Relaxed surfaces of Sb4Pb3O9 (R3)

Miller indices refer to the conventional cell with roughly a = 12.1 Å, c = 7.5 Å. A slab's termination, or an adsorbate's site, needn't be the most stable one. Unless it was free, the lattice is the bulk crystal's, which may come from another functional.

A (10-11) slab (36 O, 12 Pb and 16 Sb atoms), relaxed in r2SCAN with the first 22 atoms held:
64
Lattice="7.3022 0 0 -2.5283 13.8021 0 0 0 26.4854" pbc="T T F"
Sb 5.377 2.703 11.239
Sb 0.462 9.604 11.239
O 5.954 0.818 11.273
O 1.039 7.719 11.273
O 2.242 4.104 11.807
O 4.629 11.005 11.807
O 5.396 5.618 11.944
O 0.481 12.519 11.944
O -0.332 3.236 12.271
Sb 0.067 5.177 12.257
O 2.054 10.137 12.271
Sb 2.454 12.078 12.257
Sb 2.388 2.334 12.671
Sb 4.775 9.235 12.671
O 4.353 2.447 12.903
O -0.563 9.348 12.903
Pb 3.497 5.805 13.243
Pb -1.418 12.706 13.243
O 2.69 3.895 14.557
O 5.077 10.797 14.557
O 4.905 5.371 15.065
O -0.01 12.272 15.065
Pb 0.537 9.664 8.089
O 0.038 7.589 8.566
O 4.724 0.719 8.74
O 2.341 8.965 9.029
O -0.136 2.258 9.239
Sb 6.509 0.41 9.39
Pb 1.773 3.267 9.466
Sb 1.617 6.938 9.572
Pb 4.114 10.444 9.557
Pb 0.535 13.414 9.697
Pb 5.361 6.492 9.803
O 0.225 5.417 10.261
O 2.539 11.999 10.28
O 2.524 1.583 10.788
O 5.015 8.547 10.751
Sb 4.364 3.533 15.606
Pb 1.698 13.566 15.645
Pb 0.911 2.787 15.848
Pb 2.962 9.57 15.786
Sb -0.675 10.475 15.774
Pb -0.737 6.773 15.984
O 2.725 1.517 16.526
O 5.036 9.066 16.594
O 2.496 11.491 16.786
O 0.077 4.863 16.872
Sb 2.996 6.149 17.086
O 3.512 4.224 17.236
O -1.104 11.399 17.485
Sb -2.143 13.05 17.652
O 4.792 6.585 17.815
O 2.81 8.422 17.933
O 1.699 13.72 17.98
O -0.296 7.92 18.111
O 1.104 2.843 18.226
Sb 2.855 1.526 18.517
Sb 5.057 8.473 18.47
Sb 2.135 11.936 18.661
Sb 0.367 4.561 18.766
O 1.942 5.855 18.813
O 1.583 0.095 18.929
O 4.007 12.316 19.065
Pb 1.349 8.077 19.506

A (10-11) slab (18 O, 6 Pb and 8 Sb atoms), relaxed in r2SCAN with the first 13 atoms held:
32
Lattice="7.3022 0 0 -2.387 6.9011 0 0 0 25.1712" pbc="T T F"
O 5.077 4.129 10.493
O 2.616 6.615 10.63
Sb 4.775 1.722 10.943
O -0.563 1.979 10.956
Sb -0.599 4.845 11.357
O -1.348 6.665 11.589
Pb 3.06 4.759 11.929
O 5.128 4.621 13.243
O 3.009 6.231 13.751
Pb 3.497 0.556 14.219
Sb 4.982 6.29 14.289
Pb -0.618 3.024 14.491
O -0.145 5.376 15.008
O 2.584 0.617 7.574
O 0.443 2.34 8.214
Sb 2.486 2.436 8.174
Pb -1.26 3.756 8.198
Pb 1.817 6.282 8.398
O 4.703 1.851 8.998
O 0.138 5.094 9.539
Sb 0.516 0.759 9.809
O 2.202 1.847 10.084
O 4.868 1.916 15.617
Sb 2.914 4.306 15.897
O 4.58 5.298 16.036
O 0.272 3.315 16.756
O 1.908 5.673 16.926
O 2.567 0.814 16.953
Sb -0.087 5.366 16.984
Sb 4.375 1.526 17.43
O 3.289 3.254 17.664
Pb 1.287 2.17 18.262

A (3-2-12) slab (36 O, 12 Pb and 16 Sb atoms), relaxed in r2SCAN with the first 22 atoms held:
64
Lattice="8.4726 0 0 -4.1145 13.3379 0 0 0 25.9016" pbc="T T F"
O 4.303 3.028 11.183
O -1.734 11.274 11.254
O 2.072 4.508 11.602
Sb -0.459 12.717 11.695
Pb 1.415 6.949 11.974
O 4.647 5.679 12.237
Sb -0.063 3.686 12.523
Pb 2.482 10.797 12.59
Sb 3.599 4.089 12.784
O 6.905 2.34 12.855
Sb 0.796 0.499 12.998
O 1.286 2.398 13.192
O 2.585 8.572 13.195
O -1.449 13.296 13.311
Pb -2.132 9.882 13.359
O 0.059 10.989 13.378
O 2.502 5.969 13.944
O 4.425 11.061 13.873
O 2.194 12.541 14.293
Sb 3.777 7.413 14.385
Pb 5.652 1.644 14.664
O 0.41 0.375 14.927
Pb -2.022 8.039 7.169
O 4.149 8.296 8.044
Pb 2.128 7.197 8.087
O 0.363 8.614 8.077
O -1.908 6.215 8.334
O 6.387 3.376 8.795
O -2.12 9.531 8.924
Sb -0.744 4.728 8.998
O -0.152 11.471 9.013
Pb -2.262 12.113 9.107
Sb -0.245 9.633 9.654
Sb 4.324 9.039 9.848
Pb 2.387 2.781 9.91
O 2.633 7.75 10.202
Sb 5.143 5.87 10.298
O 2.523 0.551 10.498
Pb 6.258 1.914 10.454
O 0.006 2.932 10.718
O -1.467 5.3 10.777
O 5.455 7.771 10.795
Sb 0.136 11.738 15.191
Pb 6.559 5.779 15.344
Sb 0.932 8.54 15.527
Sb 3.756 12.138 15.485
O -1.279 10.228 15.628
O 1.47 10.386 15.808
Pb 2.135 4.602 15.873
O 2.764 7.95 16
O 4.248 5.58 16.28
O 6.355 3.616 16.437
O 0.054 5.628 16.505
O 6.739 0.878 16.571
O 6.024 7.442 16.895
Sb 7.684 2.326 17.38
O 0.391 8.298 17.489
Pb -1.724 9.395 17.61
Sb 4.241 6.809 17.881
Sb 4.937 3.579 17.956
O 2.232 5.811 18.001
Sb 0.395 6.413 18.254
O 5.231 5.297 18.779
O 6.452 2.692 18.869

A (02-21) slab (27 O, 9 Pb and 12 Sb atoms), relaxed in r2SCAN with the first 18 atoms held:
48
Lattice="8.4726 0 0 -0.1218 8.4717 0 0 0 27.0162" pbc="T T F"
O 4.525 1.636 11.335
Pb 1.861 6.14 11.445
O 2.38 0.097 12.131
Pb 6.474 7.151 12.083
Pb 1.294 2.272 12.465
O 4.051 6.459 12.506
O 2.547 4.207 12.578
O 5.4 3.904 12.735
O -0.055 6.009 12.725
Sb 3.655 0.116 13.64
Sb 4.051 4.932 13.759
Sb 7.713 4.807 14.222
O 6.187 6.06 14.262
O 2.463 1.603 14.382
O 2.544 7.224 14.683
Sb 0.675 7.687 15.102
O 0.288 5.811 15.571
Pb 6.219 1.844 15.681
Pb 6.043 1.994 7.111
O 1.436 0.302 7.836
Pb 2.111 2.409 7.755
O 6.42 4.378 7.872
O 6.754 8.24 7.869
O 7.99 2.23 8.323
Pb 5.413 6.427 8.281
O 4.258 1.697 8.458
Sb 8.37 0.386 9.022
Sb 7.734 4.259 9.326
Sb 3.48 0.612 10.026
O 2.036 1.962 10.01
O 6.582 5.896 10.104
O 6.81 3.081 10.571
Sb 4.918 3.513 10.878
Pb 1.993 2.895 16.295
O 6.621 4.226 16.354
O 8.379 2.005 16.606
Pb 5.492 6.516 16.707
O 6.659 8.442 16.814
O 1.077 7.96 16.995
O 4.586 2.096 17.392
Sb 7.889 4.514 17.885
Sb 8.359 0.557 18.004
O 2.029 1.74 18.291
O 6.868 6.069 18.363
Sb 3.64 0.755 18.641
Sb 4.904 3.508 18.887
O 6.799 3.209 18.988
O 4.386 1.972 19.995

A (11-20) slab (18 O, 6 Pb and 8 Sb atoms), relaxed in r2SCAN with the first 12 atoms held:
32
Lattice="7.3022 0 0 2.5283 6.9996 0 0 0 27.479" pbc="T T F"
O 5.003 1.413 12.064
O 1.039 2.265 12.506
O 4.905 6.724 12.607
Pb 3.497 4.933 13.158
Sb 1.788 1.142 13.957
O 5.396 3.908 13.977
O 0.162 0.034 14.137
Sb 7.369 4.402 14.199
Pb 5.447 1.591 14.321
O 7.515 2.653 15.107
O 2.242 4.558 15.351
O 6.97 5.398 15.865
Pb 6.658 2.754 8.01
Sb 2.832 1.055 8.356
O 0.755 1.189 8.474
O 4.889 1.752 9.063
O 5.551 6.39 9.3
O 2.544 1.996 10.156
O 6.86 2.97 10.294
Sb 4.775 2.818 10.724
Sb 0.705 1.317 10.765
Pb 6.669 6.3 11.22
O 4.359 6.339 16.214
Sb 2.393 6.227 16.408
Sb 5.381 4.723 16.813
Pb 1.753 2.925 17.079
O 2.662 4.941 18.017
O 7.151 3.414 18.17
O 5.769 5.765 18.541
Sb 6.794 4.476 19.741
Pb 3.75 5.603 19.83
O 5.027 3.875 20.27
